Relaxed point defects in SnS (Cmcm)

Each is one defect in a periodic cell, named by the atoms that it adds and removes. Nearby atoms may have rearranged, and its site needn't be the most stable one. Unless it was free, the lattice is the bulk crystal's, which may come from another functional.

One S vacancy (S23Sn24, charge +2), loosely relaxed in r2SCAN+rVV10:
47
Lattice="0 -11.5654 0 -6.0933 -5.7827 8.126 -6.0933 -5.7827 -8.126" pbc="T T T"
Sn -6.671 -16.494 -7.122
S -8.127 -15.566 -5.128
S -4.151 -15.405 -5.112
S -6.081 -9.713 -5.017
Sn -5.719 -7.215 -5.024
Sn -7.939 -13.018 -4.899
Sn -2.371 -4.363 -3.137
S -8.093 -19.153 -3.024
Sn -6.356 -15.97 -3.033
S -6.098 -13.405 -3.008
Sn -4.359 -10.197 -3.007
Sn -8.457 -10.137 -2.97
S -3.893 -7.605 -2.947
Sn -1.843 -7.232 -1.209
Sn -3.824 -12.933 -1.051
S -6.148 -9.699 -1.055
S -10.244 -21.185 -0.988
Sn -9.752 -18.653 -1.031
S -8.152 -15.534 -0.993
Sn -7.818 -12.951 -0.97
S -2.042 -9.783 -0.98
S -4.042 -3.923 -0.997
Sn -5.797 -7.148 -0.946
Sn -6.359 -15.959 1.008
Sn -10.377 -15.93 1.011
S -10.122 -13.354 1.011
S -6.022 -13.396 1.009
S -1.967 -13.181 1.012
Sn -8.556 -10.193 1.01
Sn -4.488 -10.184 1.012
S -8.02 -7.638 1.009
S -4.032 -7.644 1.01
Sn -2.249 -4.309 1.009
S -8.146 -15.533 3.017
Sn -7.82 -12.952 2.993
Sn -5.797 -7.151 2.971
S -4.039 -3.923 3.021
Sn -9.754 -18.655 3.058
Sn -3.826 -12.932 3.074
S -6.152 -9.7 3.079
S -8.093 -19.162 5.044
S -6.097 -13.403 5.027
Sn -4.364 -10.197 5.022
S -3.893 -7.605 4.965
Sn -6.354 -15.967 5.05
S -6.075 -9.708 7.043
Sn -5.714 -7.209 7.048

One S vacancy (S23Sn24), relaxed in r2SCAN+rVV10:
47
Lattice="0 -11.5654 0 -6.0933 -5.7827 8.126 -6.0933 -5.7827 -8.126" pbc="T T T"
Sn -6.458 -15.624 -7.124
Sn -7.764 -13.122 -5.27
S -8.22 -15.621 -5.052
S -6.16 -9.628 -5.112
Sn -5.76 -7.058 -5.14
S -4.077 -3.968 -5.073
S -6.073 -13.436 -3.087
Sn -8.42 -10.224 -3.084
Sn -4.374 -10.134 -3.079
S -4.031 -7.569 -3.097
S -8.102 -19.203 -3.022
Sn -6.378 -15.974 -3.019
Sn -2.339 -4.447 -3.019
Sn -9.821 -18.761 -1.063
S -2.141 -9.824 -1.066
S -8.154 -15.521 -1.01
Sn -7.79 -12.959 -1.045
Sn -3.776 -12.957 -1.017
S -10.16 -9.762 -1.033
S -6.106 -9.707 -1.045
Sn -5.774 -7.166 -1.046
S -4.093 -3.956 -1.037
Sn -1.635 -7.335 -0.791
S -8.076 -19.212 1.005
Sn -6.392 -15.972 1.009
Sn -10.526 -15.933 1.007
S -10.089 -13.354 1.007
S -6.029 -13.421 1.008
S -2.051 -13.385 1.009
Sn -8.454 -10.203 1.014
Sn -4.391 -10.182 1.011
S -3.986 -7.617 1.005
Sn -2.297 -4.364 1.013
S -8.15 -15.525 3.031
Sn -3.78 -12.957 3.046
Sn -9.824 -18.753 3.089
Sn -7.792 -12.964 3.08
S -6.108 -9.706 3.062
Sn -5.777 -7.165 3.067
S -4.091 -3.957 3.061
S -8.102 -19.207 5.039
Sn -6.379 -15.971 5.038
S -6.067 -13.435 5.104
Sn -4.385 -10.132 5.096
S -4.024 -7.564 5.102
S -6.156 -9.618 7.128
Sn -5.758 -7.044 7.167

One S vacancy (S23Sn24, charge +1, atomic moments summing to 0.5 μB), relaxed in r2SCAN+rVV10:
47
Lattice="0 -11.5654 0 -6.0933 -5.7827 8.126 -6.0933 -5.7827 -8.126" pbc="T T T"
Sn -6.423 -15.752 -7.113
Sn -5.801 -7.094 -5.17
S -8.183 -15.672 -5.054
S -6.117 -9.633 -5.054
S -4.098 -3.899 -5.077
Sn -7.936 -13.143 -4.976
Sn -4.362 -10.139 -3.06
Sn -2.343 -4.393 -3.082
S -8.103 -19.174 -3.012
Sn -6.371 -15.988 -2.975
S -6.087 -13.429 -3.026
Sn -8.429 -10.168 -3.031
S -3.939 -7.562 -2.97
Sn -9.816 -18.694 -1.062
Sn -1.847 -7.348 -1.14
S -8.173 -15.522 -0.993
Sn -7.8 -12.953 -1.005
Sn -3.771 -12.955 -1.01
S -2.093 -9.879 -1.044
S -10.185 -9.686 -1.025
S -6.129 -9.722 -1.044
Sn -5.818 -7.176 -0.976
S -4.075 -3.943 -1.011
S -8.067 -19.165 1.008
Sn -6.391 -15.964 1.008
Sn -10.495 -15.921 1.01
S -6.024 -13.413 1.01
S -1.966 -13.379 1.015
S -10.116 -13.341 1.008
Sn -8.468 -10.16 1.012
Sn -4.406 -10.195 1.013
S -4.026 -7.642 1.011
Sn -2.286 -4.401 1.01
S -8.168 -15.524 3.019
Sn -7.802 -12.955 3.026
Sn -3.774 -12.957 3.037
Sn -5.814 -7.178 3.001
S -4.077 -3.946 3.042
Sn -9.816 -18.692 3.087
S -6.136 -9.722 3.07
S -8.104 -19.18 5.035
Sn -6.367 -15.984 4.997
S -6.088 -13.427 5.044
S -3.941 -7.56 4.992
Sn -4.374 -10.137 5.077
S -6.119 -9.624 7.084
Sn -5.793 -7.082 7.184

In in place of one Sn atom (InS24Sn23, charge +1), relaxed in HSE06:
48
Lattice="0 -11.5654 0 -6.0933 -5.7827 8.126 -6.0933 -5.7827 -8.126" pbc="T T T"
In -6.135 -15.406 -7.112
S -6.117 -12.932 -7.108
S -7.956 -15.533 -5.272
S -4.205 -4.027 -5.248
Sn -5.789 -7.193 -5.095
Sn -7.904 -12.956 -5.047
S -6.157 -9.754 -5.044
Sn -6.373 -15.958 -3.064
S -6.07 -13.407 -3.074
Sn -8.417 -10.18 -3.134
Sn -4.396 -10.204 -3.086
S -4.046 -7.665 -3.075
S -8.124 -19.227 -3.006
Sn -2.327 -4.398 -2.969
Sn -9.862 -18.796 -1.015
S -8.168 -15.53 -1.038
Sn -7.808 -12.987 -1.015
Sn -3.769 -12.961 -0.997
S -6.107 -9.747 -1.006
Sn -5.821 -7.208 -1.021
Sn -1.813 -7.174 -1.049
S -4.128 -3.946 -1.039
S -10.301 -9.816 -0.84
S -1.867 -9.749 -0.827
S -8.083 -19.212 1.012
Sn -10.473 -15.98 1.013
Sn -6.455 -16.002 1.01
S -6.047 -13.466 1.014
S -2.012 -13.468 1.015
S -10.141 -13.436 1.011
Sn -8.319 -10.204 1.014
Sn -4.293 -10.16 1.014
S -4.035 -7.608 1.014
Sn -2.438 -4.414 1.011
Sn -9.861 -18.792 3.047
Sn -7.809 -12.989 3.045
Sn -3.771 -12.963 3.03
S -6.109 -9.745 3.04
S -8.168 -15.532 3.068
Sn -5.817 -7.206 3.052
S -4.127 -3.948 3.071
S -8.122 -19.227 5.037
Sn -6.373 -15.959 5.087
S -6.069 -13.409 5.097
Sn -4.4 -10.205 5.114
S -4.05 -7.664 5.102
S -6.159 -9.758 7.076
Sn -5.798 -7.197 7.121

In in place of one Sn atom (InS24Sn23, atomic moments summing to 0.7 μB), relaxed in HSE06:
48
Lattice="0 -11.5654 0 -6.0933 -5.7827 8.126 -6.0933 -5.7827 -8.126" pbc="T T T"
In -6.442 -16 -7.112
S -6.072 -13.423 -7.113
S -8.183 -15.517 -5.072
Sn -7.803 -12.977 -5.108
S -6.129 -9.699 -5.106
Sn -5.78 -7.158 -5.149
S -4.086 -3.978 -5.093
S -8.082 -19.189 -3.064
Sn -6.417 -15.964 -3.068
S -6.056 -13.428 -3.076
Sn -8.438 -10.173 -3.059
S -4.06 -7.582 -3.103
Sn -4.34 -10.138 -3.049
Sn -2.343 -4.393 -3.04
Sn -9.842 -18.77 -1.025
S -8.153 -15.517 -1.035
Sn -7.799 -12.975 -1.032
Sn -3.761 -12.954 -1.027
S -10.179 -9.761 -1.003
S -6.116 -9.702 -1.029
S -2.093 -9.736 -1.023
Sn -5.795 -7.165 -1.028
Sn -1.71 -7.197 -0.986
S -4.11 -3.933 -1.02
S -8.094 -19.21 1.011
Sn -10.495 -15.993 1.015
Sn -6.394 -15.949 1.012
S -10.087 -13.447 1.01
S -6.054 -13.412 1.012
S -2.037 -13.411 1.015
Sn -8.411 -10.194 1.013
Sn -4.372 -10.151 1.015
S -4.028 -7.606 1.011
Sn -2.354 -4.384 1.013
Sn -9.844 -18.769 3.055
S -8.152 -15.519 3.064
Sn -7.801 -12.977 3.065
Sn -3.764 -12.955 3.06
S -6.117 -9.702 3.058
Sn -5.793 -7.167 3.058
S -4.112 -3.933 3.051
S -8.083 -19.191 5.086
Sn -6.416 -15.962 5.095
S -6.057 -13.428 5.1
Sn -4.342 -10.138 5.07
S -4.062 -7.581 5.13
S -6.127 -9.697 7.135
Sn -5.783 -7.154 7.179

In in place of one Sn atom (InS24Sn23, charge -1), relaxed in HSE06:
48
Lattice="0 -11.5654 0 -6.0933 -5.7827 8.126 -6.0933 -5.7827 -8.126" pbc="T T T"
In -6.423 -16.153 -7.113
S -6.04 -13.416 -7.113
Sn -7.76 -12.965 -5.12
S -6.148 -9.748 -5.101
Sn -5.798 -7.178 -5.125
S -4.076 -3.936 -5.064
S -8.238 -15.474 -5.006
S -8.085 -19.179 -3.065
Sn -6.452 -15.958 -3.082
S -6.047 -13.426 -3.052
Sn -8.431 -10.161 -3.053
S -4.047 -7.604 -3.08
Sn -4.33 -10.145 -3.021
Sn -2.339 -4.381 -3.046
S -2.151 -9.694 -1.093
Sn -9.857 -18.748 -1.01
S -8.16 -15.499 -1.023
Sn -7.803 -12.962 -1.033
Sn -3.748 -12.965 -1.028
S -10.17 -9.722 -1.034
S -6.114 -9.715 -1.013
Sn -5.764 -7.179 -1.033
Sn -1.667 -7.184 -0.97
S -4.101 -3.936 -1.015
S -8.102 -19.196 1.013
Sn -10.524 -15.983 1.015
Sn -6.403 -15.942 1.012
S -10.113 -13.432 1.012
S -6.062 -13.405 1.011
S -2.025 -13.42 1.012
Sn -8.46 -10.174 1.013
Sn -4.339 -10.156 1.015
S -4.014 -7.618 1.01
Sn -2.322 -4.394 1.013
Sn -9.856 -18.742 3.046
S -6.119 -9.714 3.04
S -4.103 -3.937 3.047
S -8.157 -15.5 3.053
Sn -7.806 -12.964 3.064
Sn -3.752 -12.966 3.058
Sn -5.758 -7.179 3.066
Sn -4.338 -10.145 5.043
S -8.086 -19.181 5.086
Sn -6.447 -15.952 5.108
S -6.049 -13.421 5.076
S -4.047 -7.605 5.106
S -6.146 -9.739 7.132
Sn -5.792 -7.167 7.158

Sb in place of one Sn atom (S24SbSn23, charge +1), loosely relaxed in r2SCAN+rVV10:
48
Lattice="0 -11.5654 0 -6.0933 -5.7827 8.126 -6.0933 -5.7827 -8.126" pbc="T T T"
Sb -6.386 -15.79 -7.113
S -6.068 -13.358 -7.112
S -8.084 -15.531 -5.167
S -6.129 -9.714 -5.059
Sn -5.774 -7.173 -5.08
S -4.122 -3.939 -5.096
Sn -7.885 -12.939 -4.988
Sn -4.415 -10.208 -3.077
Sn -2.355 -4.387 -3.056
S -8.079 -19.199 -3.049
Sn -6.364 -15.966 -3.009
S -6.072 -13.402 -3.037
Sn -8.445 -10.169 -3.041
S -4.001 -7.657 -3.026
Sn -1.794 -7.159 -1.1
Sn -9.824 -18.732 -1.033
S -8.167 -15.511 -1.013
Sn -7.816 -12.953 -0.993
Sn -3.739 -12.957 -1.01
S -10.212 -9.723 -1.007
S -6.147 -9.736 -1.021
Sn -5.791 -7.182 -1.002
S -4.109 -3.952 -1.02
S -1.994 -9.752 -0.929
S -8.084 -19.203 1.011
Sn -6.429 -15.977 1.015
Sn -10.458 -15.949 1.016
S -10.123 -13.403 1.01
S -6.04 -13.42 1.011
Sn -8.437 -10.192 1.012
Sn -4.42 -10.201 1.013
S -4.034 -7.639 1.014
Sn -2.372 -4.418 1.013
S -1.968 -1.871 1.011
S -8.165 -15.512 3.045
Sn -7.817 -12.954 3.023
Sn -3.74 -12.958 3.039
S -6.152 -9.733 3.048
Sn -5.79 -7.181 3.037
Sn -9.824 -18.73 3.066
S -4.107 -3.953 3.053
Sn -6.358 -15.96 5.038
S -4.002 -7.658 5.05
S -8.078 -19.199 5.074
S -6.074 -13.397 5.061
Sn -4.42 -10.209 5.097
S -6.129 -9.714 7.087
Sn -5.777 -7.172 7.111

Sb in place of one Sn atom (S24SbSn23, charge -1), loosely relaxed in r2SCAN+rVV10:
48
Lattice="0 -11.5654 0 -6.0933 -5.7827 8.126 -6.0933 -5.7827 -8.126" pbc="T T T"
Sb -6.291 -15.984 -7.123
S -6.032 -12.977 -7.123
S -8.024 -15.537 -5.253
Sn -5.894 -7.138 -5.245
Sn -7.805 -12.908 -5.125
S -6.161 -9.791 -5.146
S -4.102 -3.972 -5.119
S -8.094 -19.193 -3.057
S -6.045 -13.384 -3.058
Sn -4.415 -10.181 -3.122
Sn -2.352 -4.396 -3.071
Sn -6.35 -15.948 -3.046
Sn -8.445 -10.176 -3.048
S -3.993 -7.674 -3.046
S -8.135 -15.523 -1.055
Sn -3.773 -12.964 -1.078
Sn -5.747 -7.199 -1.059
S -4.098 -3.953 -1.053
Sn -9.875 -18.751 -0.995
Sn -7.844 -12.975 -1.033
S -10.196 -9.754 -0.992
S -6.11 -9.74 -1.025
Sn -1.708 -7.118 -0.981
S -1.927 -9.744 -0.874
S -8.091 -19.201 1.001
Sn -10.543 -16.07 1.002
Sn -6.405 -15.967 1.004
S -10.172 -13.407 1.006
S -6.064 -13.415 1.002
S -1.942 -13.359 1
Sn -8.387 -10.195 1.006
Sn -4.283 -10.171 1.01
S -4.009 -7.602 0.997
Sn -2.227 -4.373 1.004
Sn -9.875 -18.754 3.007
S -6.107 -9.741 3.033
S -8.131 -15.528 3.067
Sn -7.856 -12.981 3.053
Sn -3.78 -12.962 3.101
Sn -5.746 -7.201 3.074
S -4.095 -3.952 3.057
Sn -6.342 -15.942 5.05
S -3.983 -7.678 5.041
S -8.094 -19.196 5.058
S -6.039 -13.379 5.059
Sn -4.416 -10.186 5.128
S -6.156 -9.788 7.15
Sn -5.892 -7.133 7.266

Sb in place of one Sn atom (S24SbSn23, atomic moments summing to 0.5 μB), loosely relaxed in r2SCAN+rVV10:
48
Lattice="0 -11.5654 0 -6.0933 -5.7827 8.126 -6.0933 -5.7827 -8.126" pbc="T T T"
Sb -6.328 -15.888 -7.125
S -6.056 -13.187 -7.124
S -8.05 -15.537 -5.216
Sn -7.838 -12.923 -5.072
S -6.141 -9.764 -5.105
Sn -5.817 -7.173 -5.148
S -4.113 -3.964 -5.118
S -8.081 -19.188 -3.057
S -6.052 -13.389 -3.059
Sn -8.434 -10.165 -3.056
Sn -4.408 -10.189 -3.104
Sn -2.34 -4.383 -3.062
Sn -6.349 -15.948 -3.039
S -3.999 -7.656 -3.049
Sn -9.854 -18.749 -1.014
S -8.148 -15.52 -1.039
Sn -7.822 -12.968 -1.018
Sn -3.746 -12.957 -1.037
S -10.206 -9.746 -0.996
S -6.122 -9.733 -1.029
Sn -5.771 -7.186 -1.036
Sn -1.737 -7.136 -1.038
S -4.094 -3.951 -1.04
S -1.956 -9.749 -0.902
S -8.086 -19.196 1.003
Sn -10.492 -16.012 1.005
Sn -6.415 -15.971 1.004
S -10.137 -13.411 1.004
S -6.044 -13.419 1.003
S -1.951 -13.384 1.001
Sn -8.408 -10.19 1.003
Sn -4.35 -10.173 1.005
S -4.017 -7.609 1
Sn -2.302 -4.383 1.002
Sn -9.856 -18.749 3.028
Sn -7.823 -12.968 3.034
S -6.123 -9.736 3.037
S -4.093 -3.95 3.049
S -8.144 -15.52 3.051
Sn -3.747 -12.957 3.055
Sn -5.771 -7.19 3.05
Sn -6.346 -15.945 5.043
S -8.083 -19.189 5.061
S -6.047 -13.386 5.061
Sn -4.406 -10.187 5.104
S -3.994 -7.655 5.051
S -6.135 -9.762 7.115
Sn -5.821 -7.169 7.169

Sb in place of one Sn atom (S24SbSn23, charge +1), relaxed in HSE06:
48
Lattice="0 -11.5654 0 -6.0933 -5.7827 8.126 -6.0933 -5.7827 -8.126" pbc="T T T"
Sb -6.421 -15.755 -7.11
S -6.061 -13.362 -7.116
S -8.079 -15.536 -5.181
S -6.126 -9.71 -5.062
Sn -5.763 -7.175 -5.072
S -4.131 -3.931 -5.092
Sn -7.876 -12.951 -4.989
Sn -4.425 -10.199 -3.074
Sn -2.365 -4.385 -3.064
S -8.083 -19.203 -3.047
Sn -6.366 -15.951 -3.002
S -6.068 -13.401 -3.047
Sn -8.455 -10.166 -3.035
S -3.995 -7.662 -3.015
Sn -1.784 -7.169 -1.103
Sn -9.814 -18.739 -1.025
S -8.17 -15.513 -1.012
Sn -7.801 -12.966 -0.995
Sn -3.734 -12.964 -1.003
S -10.223 -9.714 -1.006
S -6.15 -9.731 -1.021
Sn -5.784 -7.189 -0.994
S -4.108 -3.946 -1.024
S -1.985 -9.751 -0.912
S -8.08 -19.199 1.011
Sn -6.435 -15.97 1.013
Sn -10.455 -15.949 1.013
S -10.121 -13.417 1.01
S -6.048 -13.427 1.013
Sn -8.453 -10.178 1.013
Sn -4.428 -10.191 1.013
S -4.035 -7.643 1.013
Sn -2.387 -4.413 1.012
S -1.963 -1.878 1.012
S -8.169 -15.513 3.042
Sn -7.803 -12.965 3.027
Sn -3.734 -12.965 3.035
Sn -5.783 -7.189 3.027
Sn -9.815 -18.74 3.056
S -6.152 -9.73 3.051
S -4.108 -3.948 3.056
Sn -6.362 -15.948 5.029
S -3.995 -7.664 5.037
S -8.085 -19.206 5.071
S -6.068 -13.397 5.072
Sn -4.428 -10.201 5.098
S -6.127 -9.713 7.092
Sn -5.768 -7.178 7.104

Sb in place of one Sn atom (S24SbSn23, atomic moments summing to 0.5 μB), relaxed in HSE06:
48
Lattice="0 -11.5654 0 -6.0933 -5.7827 8.126 -6.0933 -5.7827 -8.126" pbc="T T T"
Sb -6.362 -15.862 -7.125
S -6.051 -13.172 -7.122
S -8.029 -15.526 -5.238
Sn -7.813 -12.921 -5.09
S -6.143 -9.753 -5.108
Sn -5.803 -7.174 -5.149
S -4.122 -3.96 -5.118
S -8.083 -19.2 -3.059
S -6.05 -13.391 -3.066
Sn -8.45 -10.166 -3.052
Sn -4.416 -10.18 -3.105
Sn -2.357 -4.383 -3.068
Sn -6.351 -15.941 -3.035
S -4 -7.662 -3.046
Sn -9.848 -18.759 -1.005
S -8.146 -15.514 -1.039
Sn -7.812 -12.973 -1.025
Sn -3.737 -12.964 -1.041
S -10.215 -9.743 -0.995
S -6.124 -9.727 -1.032
Sn -5.758 -7.189 -1.037
Sn -1.712 -7.134 -1.017
S -4.097 -3.946 -1.045
S -1.935 -9.737 -0.881
S -8.082 -19.202 1.003
Sn -10.513 -16.025 1.002
Sn -6.419 -15.965 1.003
S -10.145 -13.436 1.004
S -6.053 -13.424 1.002
S -1.946 -13.401 1
Sn -8.428 -10.185 1.002
Sn -4.359 -10.172 1.003
S -4.021 -7.618 1.002
Sn -2.316 -4.385 1.002
Sn -9.849 -18.759 3.021
Sn -7.813 -12.973 3.038
S -6.124 -9.727 3.042
S -8.144 -15.515 3.052
Sn -3.737 -12.963 3.056
Sn -5.758 -7.19 3.05
S -4.097 -3.945 3.054
Sn -6.347 -15.941 5.04
S -3.997 -7.662 5.046
S -8.083 -19.2 5.062
S -6.047 -13.39 5.07
Sn -4.414 -10.179 5.11
S -6.142 -9.753 7.119
Sn -5.806 -7.173 7.171

Sb in place of one Sn atom (S24SbSn23, charge -1), relaxed in HSE06:
48
Lattice="0 -11.5654 0 -6.0933 -5.7827 8.126 -6.0933 -5.7827 -8.126" pbc="T T T"
Sb -6.317 -15.958 -7.127
S -6.037 -12.943 -7.12
S -7.999 -15.522 -5.265
Sn -5.889 -7.141 -5.251
Sn -7.788 -12.909 -5.133
S -6.166 -9.788 -5.148
S -4.111 -3.974 -5.114
S -8.097 -19.204 -3.057
S -6.041 -13.387 -3.064
Sn -4.423 -10.17 -3.126
Sn -2.366 -4.392 -3.071
Sn -6.351 -15.939 -3.047
Sn -8.458 -10.175 -3.047
S -3.991 -7.678 -3.039
S -8.131 -15.517 -1.055
Sn -3.762 -12.975 -1.085
Sn -5.732 -7.2 -1.061
S -4.099 -3.95 -1.053
Sn -9.869 -18.773 -0.983
Sn -7.837 -12.982 -1.045
S -10.204 -9.759 -0.999
S -6.111 -9.731 -1.03
Sn -1.688 -7.121 -0.97
S -1.905 -9.731 -0.861
S -8.085 -19.205 1.004
Sn -10.567 -16.084 1.001
Sn -6.407 -15.961 1.003
S -10.184 -13.421 1.005
S -6.073 -13.421 1
S -1.934 -13.378 0.998
Sn -8.416 -10.187 1.003
Sn -4.292 -10.169 1.006
S -4.008 -7.611 1
Sn -2.24 -4.376 1.005
Sn -9.868 -18.771 3.002
S -6.109 -9.731 3.036
S -8.129 -15.521 3.068
Sn -7.842 -12.984 3.059
Sn -3.768 -12.972 3.105
Sn -5.73 -7.199 3.077
S -4.098 -3.949 3.06
S -3.983 -7.682 5.03
S -8.093 -19.205 5.059
Sn -6.345 -15.938 5.055
S -6.036 -13.384 5.066
Sn -4.421 -10.17 5.134
S -6.164 -9.787 7.155
Sn -5.888 -7.135 7.273

Cr in place of one Sn atom (CrS24Sn23, charge +4, atomic moments summing to 1.9 μB), loosely relaxed in r2SCAN+rVV10:
48
Lattice="0 -11.5654 0 -6.0933 -5.7827 8.126 -6.0933 -5.7827 -8.126" pbc="T T T"
Cr -6.134 -15.297 -7.113
S -6.147 -13.029 -7.109
S -7.833 -15.566 -5.392
S -4.424 -15.496 -5.363
Sn -3.857 -12.979 -5.089
Sn -5.893 -7.205 -5.068
Sn -7.953 -13.06 -4.996
S -6.15 -9.791 -4.966
Sn -8.187 -10.196 -3.245
Sn -6.299 -15.969 -3.108
Sn -4.361 -10.214 -3.054
S -6.104 -13.387 -3.017
S -4.014 -7.663 -2.981
S -8.202 -19.236 -2.934
Sn -1.857 -7.267 -1.097
Sn -9.953 -18.768 -1.002
S -8.2 -15.538 -0.956
Sn -7.847 -12.976 -1.015
Sn -3.809 -13.008 -1.016
S -6.082 -9.833 -1.015
Sn -5.835 -7.261 -0.994
S -4.064 -4.009 -1.034
S -10.519 -21.284 -0.731
S -1.737 -9.778 -0.714
S -8.196 -19.141 1.009
Sn -6.368 -15.943 1.012
Sn -10.192 -15.848 1.013
S -1.963 -13.392 1.006
S -10.259 -13.278 1.016
S -6.061 -13.335 1.011
Sn -8.49 -10.158 1.018
Sn -4.203 -10.193 1.013
S -4.018 -7.609 1.015
Sn -2.304 -4.391 1.016
S -8.195 -15.54 2.982
Sn -7.844 -12.978 3.043
S -6.086 -9.834 3.035
Sn -5.839 -7.26 3.024
Sn -3.806 -13.006 3.053
S -4.062 -4.006 3.064
S -8.196 -19.235 4.972
S -6.098 -13.386 5.038
S -4.011 -7.66 4.994
Sn -6.285 -15.969 5.142
Sn -4.367 -10.21 5.084
Sn -8.199 -10.197 5.268
S -6.156 -9.797 6.992
Sn -5.911 -7.216 7.107

Cr in place of one Sn atom (CrS24Sn23, charge +2, atomic moments summing to 1.9 μB), loosely relaxed in r2SCAN+rVV10:
48
Lattice="0 -11.5654 0 -6.0933 -5.7827 8.126 -6.0933 -5.7827 -8.126" pbc="T T T"
Cr -6.111 -15.327 -7.114
S -6.109 -13.046 -7.111
S -7.836 -15.53 -5.422
S -4.395 -15.503 -5.359
Sn -7.909 -12.984 -5.077
Sn -3.827 -12.973 -5.088
S -6.167 -9.79 -4.973
Sn -5.85 -7.209 -5.047
Sn -6.32 -15.943 -3.159
Sn -8.255 -10.184 -3.201
Sn -4.362 -10.229 -3.052
S -8.172 -19.224 -2.977
S -6.102 -13.372 -3.039
S -4.024 -7.682 -3.042
Sn -9.919 -18.755 -1.003
S -8.189 -15.54 -0.981
Sn -7.845 -12.974 -1.003
Sn -3.799 -12.997 -1
S -6.1 -9.798 -1.015
Sn -5.827 -7.23 -1.028
Sn -1.812 -7.205 -1.019
S -4.097 -3.999 -1.034
S -10.491 -21.285 -0.74
S -1.748 -9.749 -0.678
S -8.128 -19.194 1.01
Sn -6.381 -15.996 1.012
Sn -10.241 -15.873 1.021
S -6.048 -13.421 1.01
S -1.995 -13.449 1.013
S -10.237 -13.329 1.009
Sn -8.475 -10.191 1.013
Sn -4.236 -10.189 1.014
S -4.063 -7.621 1.012
Sn -2.358 -4.418 1.015
S -8.182 -15.542 3.006
Sn -7.845 -12.976 3.033
Sn -3.796 -12.995 3.036
S -6.109 -9.799 3.036
Sn -5.834 -7.232 3.059
S -4.097 -3.996 3.065
S -8.173 -19.231 5.005
S -6.101 -13.371 5.058
Sn -4.369 -10.227 5.077
S -4.031 -7.681 5.065
Sn -6.31 -15.94 5.193
Sn -8.261 -10.19 5.23
S -6.165 -9.792 7.004
Sn -5.868 -7.209 7.08

Cr in place of one Sn atom (CrS24Sn23, atomic moments summing to 3.3 μB), relaxed in r2SCAN+rVV10:
48
Lattice="0 -11.5654 0 -6.0933 -5.7827 8.126 -6.0933 -5.7827 -8.126" pbc="T T T"
Cr -6.11 -15.443 -7.113
S -6.064 -12.916 -7.108
S -7.878 -15.513 -5.377
S -4.3 -15.552 -5.301
Sn -7.849 -12.966 -5.12
Sn -5.82 -7.152 -5.108
S -6.164 -9.753 -5.022
Sn -6.389 -15.954 -3.152
Sn -8.357 -10.191 -3.164
S -6.059 -13.398 -3.054
Sn -4.365 -10.195 -3.08
S -4.035 -7.652 -3.077
S -8.145 -19.229 -2.999
Sn -2.275 -4.413 -2.948
Sn -9.902 -18.787 -0.982
S -8.175 -15.538 -1.034
Sn -7.83 -12.99 -1.021
Sn -3.787 -12.977 -1.018
S -6.09 -9.764 -1.021
Sn -5.816 -7.211 -1.041
Sn -1.751 -7.188 -0.973
S -4.118 -3.974 -1.039
S -10.398 -21.334 -0.787
S -1.789 -9.735 -0.725
S -8.1 -19.239 1.011
Sn -10.483 -15.996 1.015
Sn -6.454 -16.007 1.012
S -6.049 -13.457 1.011
S -10.181 -13.406 1.01
S -1.999 -13.446 1.013
Sn -8.444 -10.239 1.013
Sn -4.249 -10.172 1.015
S -4.039 -7.603 1.012
Sn -2.4 -4.404 1.009
Sn -9.903 -18.787 3.016
S -8.169 -15.54 3.065
Sn -7.828 -12.993 3.053
Sn -3.787 -12.977 3.053
S -6.096 -9.765 3.05
Sn -5.819 -7.213 3.073
S -4.115 -3.973 3.067
S -8.143 -19.233 5.028
S -6.057 -13.398 5.076
Sn -4.372 -10.198 5.103
S -4.04 -7.654 5.104
Sn -6.38 -15.954 5.175
S -6.161 -9.756 7.054
Sn -5.835 -7.154 7.139

Cr in place of one Sn atom (CrS24Sn23, charge -2, atomic moments summing to 3.4 μB), loosely relaxed in r2SCAN+rVV10:
48
Lattice="0 -11.5654 0 -6.0933 -5.7827 8.126 -6.0933 -5.7827 -8.126" pbc="T T T"
Cr -6.111 -15.513 -7.11
S -6.063 -12.974 -7.107
S -7.934 -15.552 -5.294
S -4.235 -15.563 -5.26
Sn -7.891 -12.978 -5.112
Sn -5.86 -7.144 -5.137
S -6.136 -9.756 -5.016
Sn -6.381 -15.968 -3.144
Sn -8.392 -10.203 -3.077
Sn -4.348 -10.183 -3.054
S -4.041 -7.606 -3.075
S -8.12 -19.197 -3.009
S -6.069 -13.382 -3.044
Sn -2.31 -4.421 -3.034
Sn -3.82 -12.982 -1.05
Sn -9.912 -18.782 -0.998
S -8.152 -15.561 -1.029
Sn -7.876 -12.99 -1.028
S -6.091 -9.798 -1.009
Sn -5.835 -7.225 -1.037
Sn -1.8 -7.192 -0.977
S -4.086 -3.99 -1.028
S -10.336 -21.345 -0.828
S -1.839 -9.767 -0.812
S -8.087 -19.174 1.012
Sn -10.507 -16.002 1.008
Sn -6.418 -15.991 1.012
S -10.161 -13.389 1.01
S -6.062 -13.418 1.01
S -1.98 -13.428 1.009
Sn -8.412 -10.191 1.01
Sn -4.19 -10.157 1.009
S -4.024 -7.575 1.016
Sn -2.37 -4.408 1.008
Sn -9.909 -18.781 3.03
S -6.091 -9.796 3.039
S -8.15 -15.561 3.064
Sn -7.869 -12.99 3.061
Sn -3.815 -12.979 3.085
Sn -5.838 -7.221 3.077
S -4.081 -3.987 3.055
S -8.117 -19.198 5.038
S -6.066 -13.384 5.069
Sn -4.355 -10.182 5.082
S -4.045 -7.607 5.098
Sn -6.37 -15.975 5.17
S -6.138 -9.767 7.045
Sn -5.878 -7.157 7.166
